Relaxed surfaces of Hf3Sb2O9 (C2)

Miller indices refer to the conventional cell with roughly a = 5.2 Å, b = 5.2 Å, c = 12.9 Å, beta = 95.6°. A slab's termination, or an adsorbate's site, needn't be the most stable one. Unless it was free, the lattice is the bulk crystal's, which may come from another functional.

A (100) slab (15 Hf, 45 O and 10 Sb atoms), relaxed in r2SCAN with the first 26 atoms held:
70
Lattice="5.1368 0 0 0 13.0078 0 0 0 28.4542" pbc="T T F"
Hf 0.025 2.201 11.943
Sb 2.599 4.711 12.516
O 3.872 8.686 12.616
O 1.23 8.888 12.651
O 3.845 11.167 12.783
O 1.295 11.42 12.811
O 3.864 0.666 13.086
O 1.276 0.919 13.114
O 3.798 3.198 13.246
O 1.304 3.401 13.281
Sb 0.031 7.375 13.381
Hf 2.594 9.885 13.953
O 2.708 5.889 14.227
Hf 0.017 12.393 14.227
Hf 2.594 1.894 14.501
Sb 0.031 4.404 15.074
O 1.304 8.378 15.174
O 3.798 8.581 15.209
O 1.276 10.86 15.341
O 3.864 11.113 15.368
O 1.295 0.359 15.644
O 3.845 0.611 15.671
O 1.23 2.891 15.803
O 3.872 3.093 15.838
Sb 2.599 7.068 15.938
Hf 0.025 9.578 16.511
Sb 0.873 9.696 6.868
O 4.199 9.911 7.373
O 1.446 11.462 7.629
O 3.916 12.656 8.081
O 1.338 1.519 8.157
O 1.799 9.059 8.552
O 3.787 6.842 8.85
Hf 3.165 10.935 8.788
Hf 0.521 12.859 8.881
O 3.468 4.11 9.493
Hf 2.268 2.507 9.567
Sb 4.946 5.409 9.631
Sb 2.648 7.896 9.963
O 3.983 9.384 10.062
O 1.649 11.354 10.259
O 4.239 11.91 10.433
O 1.148 0.879 10.639
O 0.887 3.464 10.644
O 3.585 1.568 10.747
Hf 5.122 10.271 11.533
O 4.764 6.012 11.567
Hf 2.614 12.742 11.655
Hf 2.614 12.045 16.799
Hf 5.122 1.508 16.921
O 4.764 5.767 16.888
O 3.585 10.211 17.707
O 0.887 8.315 17.81
O 1.148 10.9 17.815
O 4.239 12.877 18.021
O 1.649 0.425 18.195
O 3.983 2.395 18.392
Sb 2.648 3.883 18.491
Sb 4.946 6.37 18.823
Hf 2.268 9.272 18.887
O 3.468 7.669 18.961
O 3.787 4.937 19.604
Hf 0.521 11.928 19.573
Hf 3.165 0.844 19.667
O 1.799 2.72 19.902
O 1.338 10.26 20.297
O 3.916 12.131 20.373
O 1.446 0.317 20.826
O 4.199 1.868 21.081
Sb 0.873 2.083 21.586

A (111) slab (12 Hf, 36 O and 8 Sb atoms), relaxed in r2SCAN with the first 25 atoms held:
56
Lattice="3.6378 0 0 -1.1096 13.7549 0 0 0 29.6143" pbc="T T F"
O -0.011 1.929 11.902
O 0.815 10.091 11.867
Hf 1.812 3.008 12.252
O -0.084 4.299 12.652
O 0.704 12.448 12.654
O 1.363 6.912 13.034
Hf 0.012 0.004 13.116
O 1.828 1.068 13.511
O 2.595 9.637 13.702
Hf 0.752 10.759 13.967
O 1.681 3.466 14.331
O 2.54 12.066 14.435
Sb 2.39 7.796 14.612
Sb 0.193 4.722 15.016
O 0 0.677 15.318
O 0.827 8.839 15.283
Hf 1.823 1.756 15.668
O -0.073 3.048 16.068
O 0.715 11.197 16.07
O 1.374 5.66 16.449
Hf 2.551 12.507 16.531
O 0.73 13.571 16.927
O 2.607 8.385 17.117
Hf 0.763 9.508 17.383
O 1.692 2.214 17.747
O 1.713 5.574 7.459
Sb 0.326 6.909 7.95
O -0.022 2.968 8.571
Hf 1.822 4.154 8.951
O -0.081 5.464 9.254
O 0.705 13.696 9.333
O 1.212 8.057 9.409
Hf -0.013 1.252 9.844
O 2.503 10.963 10.011
O 1.813 2.287 10.227
Hf 0.689 12.084 10.617
O 1.678 4.719 10.933
Sb 2.266 9.103 10.872
O 2.52 13.261 11.104
Sb 0.179 6.005 11.618
O 2.555 10.792 17.811
Sb 2.408 6.528 18.02
O 2.549 13.153 18.593
O 0.838 7.664 18.684
Sb 0.277 3.357 18.752
Hf 1.84 0.396 18.999
O 0.732 10.095 19.4
O 0.04 1.614 19.722
Hf 2.56 11.248 19.826
O 1.398 4.451 20.127
O 0.726 12.457 20.279
O 2.614 7.041 20.369
Hf 0.726 8.32 20.659
O 2.566 9.529 21.078
Sb 2.229 5.565 21.653
O 0.815 6.859 22.151
